Relaxed structures: Pnma Sr2Si(100) on R-3m SrCN2(11-20)

3 cells of Sr2Si(100) on 4 of SrCN2(11-20), with [011] along [4-40-1]; the film is strained by −1.6% and −4.5% in the plane and +2.5% along its normal. The learned potential PET-MAD placed the film on the substrate, for up to three pairs of terminations. DFT then relaxed up to 6 Å on each side of the interface, with the rest of the substrate held and the rest of the film rigid, and the same atoms of each slab alone.

The interface (40 C, 80 N, 36 Si and 112 Sr atoms), relaxed in r2SCAN+rVV10:
268
Lattice="8.356 -6.2362 0 5.42 12.4723 0 0 0 57.6" pbc="T T F"
Sr 6.971 -3.107 7.042
N 1.772 -0.681 6.982
N 7.305 -0.681 6.982
C 2.785 0.012 6.953
C 8.318 0.012 6.953
N 3.799 0.703 6.961
N 9.332 0.703 6.961
Sr 4.147 3.13 7.042
Sr 9.681 3.13 7.042
N 4.482 5.555 6.982
N 10.015 5.555 6.982
C 5.495 6.248 6.953
C 11.028 6.248 6.953
N 6.509 6.94 6.961
N 12.042 6.94 6.961
Sr 6.858 9.366 7.042
Sr 0.011 0.004 8.763
Sr 5.544 0.004 8.763
Sr 2.721 6.241 8.763
Sr 8.254 6.241 8.763
N 8.611 -3.626 8.875
C 4.192 -3.115 8.869
N 5.306 -2.602 8.852
N 5.788 2.61 8.875
N 11.32 2.61 8.875
C 1.369 3.121 8.869
C 6.902 3.121 8.869
N 2.483 3.634 8.852
N 8.016 3.634 8.852
N 8.498 8.847 8.875
C 4.079 9.357 8.869
N 5.193 9.87 8.852
N 1.647 -0.502 10.822
N 7.18 -0.502 10.822
C 2.769 0 10.811
C 8.303 0 10.811
N 3.892 0.503 10.81
N 9.425 0.503 10.81
N 4.357 5.734 10.822
N 9.89 5.734 10.822
C 5.479 6.236 10.811
C 11.012 6.236 10.811
N 6.602 6.739 10.81
N 12.135 6.739 10.81
Sr 6.948 -3.118 10.862
Sr 4.125 3.118 10.862
Sr 9.658 3.118 10.862
Sr 6.835 9.355 10.862
N 8.588 -3.626 12.815
C 4.178 -3.118 12.815
N 5.301 -2.61 12.815
Sr 0 0 12.815
Sr 5.533 0 12.815
N 5.765 2.61 12.815
N 11.298 2.61 12.815
C 1.355 3.118 12.815
C 6.888 3.118 12.815
N 2.478 3.626 12.815
N 8.011 3.626 12.815
Sr 2.71 6.236 12.815
Sr 8.243 6.236 12.815
N 8.475 8.846 12.815
C 4.065 9.354 12.815
N 5.188 9.863 12.815
Sr 6.944 -3.118 14.791
N 1.644 -0.508 14.791
N 7.177 -0.508 14.791
C 2.766 0 14.791
C 8.3 0 14.791
N 3.889 0.508 14.791
N 9.422 0.508 14.791
Sr 4.122 3.118 14.791
Sr 9.655 3.118 14.791
N 4.354 5.728 14.791
N 9.887 5.728 14.791
C 5.476 6.236 14.791
C 11.009 6.236 14.791
N 6.599 6.744 14.791
N 12.132 6.744 14.791
Sr 6.832 9.354 14.791
N 8.588 -3.626 16.767
C 4.178 -3.118 16.767
N 5.301 -2.61 16.767
Sr 0 0 16.767
Sr 5.533 0 16.767
N 5.765 2.61 16.767
N 11.298 2.61 16.767
C 1.355 3.118 16.767
C 6.888 3.118 16.767
N 2.478 3.626 16.767
N 8.011 3.626 16.767
Sr 2.71 6.236 16.767
Sr 8.243 6.236 16.767
N 8.475 8.846 16.767
C 4.065 9.354 16.767
N 5.188 9.863 16.767
Sr 6.944 -3.118 18.743
N 1.644 -0.508 18.743
N 7.177 -0.508 18.743
C 2.766 0 18.743
C 8.3 0 18.743
N 3.889 0.508 18.743
N 9.422 0.508 18.743
Sr 4.122 3.118 18.743
Sr 9.655 3.118 18.743
N 4.354 5.728 18.743
N 9.887 5.728 18.743
C 5.476 6.236 18.743
C 11.009 6.236 18.743
N 6.599 6.744 18.743
N 12.132 6.744 18.743
Sr 6.832 9.354 18.743
N 11.381 2.579 20.556
C 6.833 3.175 20.646
N 7.932 3.717 20.56
C 4.181 -3.081 20.723
C 9.652 -3.115 20.734
N 5.295 -2.562 20.695
Sr 5.542 0.031 20.748
N 5.735 2.631 20.731
N 2.423 3.623 20.701
Sr 2.726 6.222 20.68
Sr 8.237 6.287 20.74
C 4.144 9.309 20.7
N 8.531 -3.617 20.764
N 8.486 8.871 20.754
N 5.263 9.801 20.836
Sr 5.415 12.448 20.76
Sr 9.617 3.135 22.395
N 9.342 0.549 22.627
Sr 4.081 3.188 22.642
N 10.002 5.714 22.609
N 4.503 5.781 22.617
N 1.664 -0.468 22.726
C 2.769 0.069 22.699
N 3.876 0.605 22.695
C 11.107 6.246 22.724
Sr 6.828 -3.061 22.751
C 8.223 0.052 22.768
C 5.647 6.217 22.783
N 12.204 6.789 22.84
Sr 6.969 9.351 22.837
N 7.102 -0.44 22.903
N 6.782 6.658 22.964
N 11.615 2.894 23.821
N 7.907 3.43 24.248
C 4.287 9.675 24.171
N 8.826 -3.421 24.326
C 9.858 -2.769 24.379
N 4.745 -2.579 24.352
Sr 11.208 0.505 24.404
C 6.759 3.026 24.394
N 2.501 4.172 24.559
C 9.281 9.081 24.628
N 5.314 10.204 24.623
Sr 0.177 0.309 24.722
N 5.651 2.558 24.676
Sr 5.283 -0.072 24.796
Sr 8.717 5.796 24.811
N 8.41 8.304 25.023
Sr 4.309 4.009 26.423
Sr 8.015 2.073 26.611
Sr 9.022 -1.761 26.763
Sr 6.404 7.531 26.797
Sr 12.54 3.9 26.897
Sr 4.682 -3.159 27.177
Si 10.977 1.223 27.54
Si 6.454 -0.578 27.929
Si 11.54 6.625 28.084
Si 6.865 4.667 28.206
Si 7.193 9.809 28.499
Si 2.383 2.786 28.555
Sr 0.817 0.209 28.848
Sr 9.815 4.18 29.005
Sr 5.237 1.961 29.149
Sr 3.798 5.549 29.849
Sr 7.521 -2.831 30.009
Sr 8.285 7.45 30.134
Sr 8.579 0.881 30.344
Sr 3.812 -1.067 30.466
Sr 4.864 9.507 30.623
Sr 11.612 6.527 31.416
Sr 6.971 4.384 31.487
Sr 2.406 2.373 31.603
Si 0.791 -0.19 32.276
Si 5.383 1.889 32.276
Si 9.975 3.967 32.276
Si 4.969 -3.314 32.427
Si 9.561 -1.235 32.427
Si 5.797 7.08 32.427
Sr 6.59 -0.797 33.172
Sr 11.182 1.282 33.172
Sr 7.418 9.597 33.172
Sr 8.102 -4.126 34.25
Sr 4.338 4.189 34.25
Sr 8.93 6.268 34.25
Sr 3.376 0.191 34.593
Sr 7.968 2.269 34.593
Sr 12.56 4.348 34.593
Sr 4.887 -3.142 35.67
Sr 9.479 -1.064 35.67
Sr 5.715 7.251 35.67
Si 6.508 -0.631 36.421
Si 11.101 1.448 36.421
Si 7.337 9.763 36.421
Si 2.333 2.491 36.574
Si 6.925 4.57 36.574
Si 11.518 6.649 36.574
Sr 0.71 -0.022 37.321
Sr 5.302 2.057 37.321
Sr 9.894 4.136 37.321
Sr 7.551 -2.932 38.399
Sr 3.787 5.383 38.399
Sr 8.379 7.461 38.399
Sr 3.921 -1.013 38.739
Sr 8.513 1.065 38.739
Sr 4.749 9.38 38.739
Sr 2.414 2.319 39.817
Sr 7.006 4.398 39.817
Sr 11.598 6.477 39.817
Si 0.791 -0.19 40.569
Si 5.383 1.889 40.569
Si 9.975 3.967 40.569
Si 4.969 -3.314 40.72
Si 9.561 -1.235 40.72
Si 5.797 7.08 40.72
Sr 6.59 -0.797 41.465
Sr 11.182 1.282 41.465
Sr 7.418 9.597 41.465
Sr 8.102 -4.126 42.544
Sr 4.338 4.189 42.544
Sr 8.93 6.268 42.544
Sr 3.376 0.191 42.886
Sr 7.968 2.269 42.886
Sr 12.56 4.348 42.886
Sr 4.887 -3.142 43.963
Sr 9.479 -1.064 43.963
Sr 5.715 7.251 43.963
Si 6.508 -0.631 44.714
Si 11.101 1.448 44.714
Si 7.337 9.763 44.714
Si 2.333 2.491 44.867
Si 6.925 4.57 44.867
Si 11.518 6.649 44.867
Sr 0.716 -0.043 45.556
Sr 5.308 2.036 45.556
Sr 9.9 4.115 45.556
Sr 7.549 -2.92 46.723
Sr 3.785 5.395 46.723
Sr 8.378 7.474 46.723
Sr 3.944 -1.062 47.164
Sr 8.536 1.017 47.164
Sr 4.771 9.332 47.164
Sr 2.466 2.206 48.085
Sr 7.058 4.285 48.085
Sr 11.65 6.363 48.085
Si 0.809 -0.24 48.694
Si 5.401 1.838 48.694
Si 9.993 3.917 48.694
Si 5.006 -3.411 49.29
Si 9.598 -1.332 49.29
Si 5.835 6.983 49.29
Sr 6.478 -0.565 50.107
Sr 11.07 1.514 50.107
Sr 7.306 9.829 50.107
Sr 8.057 -4.046 50.505
Sr 4.293 4.269 50.505
Sr 8.886 6.348 50.505

The strained slab of Pnma Sr2Si(100) alone (36 Si and 72 Sr atoms), relaxed in r2SCAN+rVV10:
108
Lattice="8.356 -6.2362 0 5.42 12.4723 0 0 0 38.4" pbc="T T F"
Sr 3.375 0.246 7.289
Sr 7.968 2.326 7.288
Sr 12.558 4.404 7.287
Sr 4.953 -3.24 7.628
Sr 9.545 -1.162 7.629
Sr 5.782 7.153 7.627
Si 6.429 -0.393 8.475
Si 11.022 1.686 8.474
Si 7.256 10.001 8.477
Si 2.279 2.672 9.078
Si 6.871 4.751 9.078
Si 11.46 6.829 9.078
Sr 0.622 0.219 9.688
Sr 5.216 2.295 9.69
Sr 9.809 4.371 9.692
Sr 7.495 -2.745 10.563
Sr 3.734 5.57 10.561
Sr 8.327 7.645 10.56
Sr 3.888 -0.893 11.078
Sr 8.483 1.185 11.077
Sr 4.725 9.5 11.074
Sr 2.364 2.485 12.193
Sr 6.956 4.563 12.194
Sr 11.549 6.641 12.194
Si 0.753 -0.063 12.903
Si 5.345 2.016 12.903
Si 9.937 4.095 12.903
Si 4.931 -3.186 13.054
Si 9.523 -1.107 13.054
Si 5.759 7.208 13.054
Sr 6.552 -0.669 13.799
Sr 11.144 1.409 13.799
Sr 7.38 9.724 13.799
Sr 8.064 -3.998 14.877
Sr 4.3 4.317 14.877
Sr 8.892 6.396 14.877
Sr 3.338 0.318 15.22
Sr 7.93 2.397 15.22
Sr 12.522 4.476 15.22
Sr 4.849 -3.015 16.297
Sr 9.441 -0.936 16.297
Sr 5.677 7.379 16.297
Si 6.471 -0.503 17.048
Si 11.063 1.575 17.048
Si 7.299 9.89 17.048
Si 2.295 2.619 17.201
Si 6.887 4.698 17.201
Si 11.48 6.776 17.201
Sr 0.672 0.106 17.948
Sr 5.264 2.184 17.948
Sr 9.856 4.263 17.948
Sr 7.513 -2.805 19.026
Sr 3.749 5.51 19.026
Sr 8.341 7.589 19.026
Sr 3.883 -0.886 19.366
Sr 8.475 1.193 19.366
Sr 4.711 9.508 19.366
Sr 2.376 2.447 20.444
Sr 6.968 4.526 20.444
Sr 11.56 6.604 20.444
Si 0.753 -0.063 21.196
Si 5.345 2.016 21.196
Si 9.937 4.095 21.196
Si 4.931 -3.186 21.347
Si 9.523 -1.107 21.347
Si 5.759 7.208 21.347
Sr 6.552 -0.669 22.092
Sr 11.144 1.409 22.092
Sr 7.38 9.724 22.092
Sr 8.064 -3.998 23.171
Sr 4.3 4.317 23.171
Sr 8.892 6.396 23.171
Sr 3.338 0.318 23.513
Sr 7.93 2.397 23.513
Sr 12.522 4.476 23.513
Sr 4.849 -3.015 24.59
Sr 9.441 -0.936 24.59
Sr 5.677 7.379 24.59
Si 6.471 -0.503 25.341
Si 11.063 1.575 25.341
Si 7.299 9.89 25.341
Si 2.295 2.619 25.494
Si 6.887 4.698 25.494
Si 11.48 6.776 25.494
Sr 0.678 0.085 26.183
Sr 5.27 2.163 26.183
Sr 9.862 4.242 26.183
Sr 7.511 -2.792 27.35
Sr 3.747 5.523 27.35
Sr 8.339 7.601 27.35
Sr 3.905 -0.934 27.791
Sr 8.498 1.144 27.791
Sr 4.734 9.459 27.791
Sr 2.429 2.333 28.712
Sr 7.021 4.412 28.712
Sr 11.613 6.491 28.712
Si 0.771 -0.113 29.321
Si 5.363 1.966 29.321
Si 9.955 4.045 29.321
Si 4.969 -3.283 29.917
Si 9.56 -1.205 29.917
Si 5.796 7.11 29.917
Sr 6.44 -0.437 30.734
Sr 11.032 1.641 30.734
Sr 7.268 9.956 30.734
Sr 8.02 -3.918 31.132
Sr 4.255 4.397 31.132
Sr 8.848 6.476 31.132
